Relaxed crystal structures

NaLi2AgSe2 (Ibam), relaxed in r2SCAN:
{"group": "Ibam", "cell": {"a": 6.192, "b": 12.709, "c": 6.59}, "sites": [["Na", "4a", 0, 0, 0.25], ["Li", "8g", 0, 0.2624, 0.25], ["Ag", "4d", 0.5, 0, 0], ["Se", "8j", 0.2359, 0.1477, 0]]}

NaLiSe (Pnma), relaxed in r2SCAN:
{"group": "Pnma", "cell": {"a": 7.144, "b": 4.241, "c": 7.721}, "sites": [["Na", "4c", 0.0152, 0.25, 0.6829], ["Li", "4c", 0.1427, 0.25, 0.0715], ["Se", "4c", 0.2777, 0.25, 0.3923]]}

Na2Se (Pnma), relaxed in r2SCAN:
{"group": "Pnma", "cell": {"a": 7.388, "b": 4.46, "c": 8.677}, "sites": [["Na", "4c", 0.0264, 0.25, 0.6699], ["Na", "4c", 0.1451, 0.25, 0.0707], ["Se", "4c", 0.2536, 0.25, 0.3849]]}

Na8Se3S (Pm-3m), relaxed in r2SCAN:
{"group": "Pm-3m", "cell": {"a": 6.713}, "sites": [["Na", "8g", 0.2464, 0.2464, 0.2464], ["S", "1a", 0, 0, 0], ["Se", "3c", 0, 0.5, 0.5]]}

Na2Se (P-62m), relaxed in r2SCAN:
{"group": "P-62m", "cell": {"a": 7.503, "c": 4.37}, "sites": [["Na", "3f", 0.2562, 0, 0], ["Na", "3g", 0.5837, 0, 0.5], ["Se", "1b", 0, 0, 0.5], ["Se", "2c", "1/3", "2/3", 0]]}

Na8Se3S (I4/mmm), relaxed in r2SCAN:
{"group": "I4/mmm", "cell": {"a": 6.714, "c": 13.422}, "sites": [["Na", "16m", 0.2457, 0.2457, 0.1232], ["S", "2a", 0, 0, 0], ["Se", "2b", 0, 0, 0.5], ["Se", "4d", 0, 0.5, 0.25]]}

Na8Se3S (R-3m), relaxed in r2SCAN:
{"group": "R-3m", "cell": {"a": 4.748, "c": 46.504}, "sites": [["Na", "6c", 0, 0, 0.0603], ["Na", "6c", 0, 0, 0.188], ["Na", "6c", 0, 0, 0.3143], ["Na", "6c", 0, 0, 0.4367], ["S", "3a", 0, 0, 0], ["Se", "6c", 0, 0, 0.2513], ["Se", "3b", 0, 0, 0.5]]}
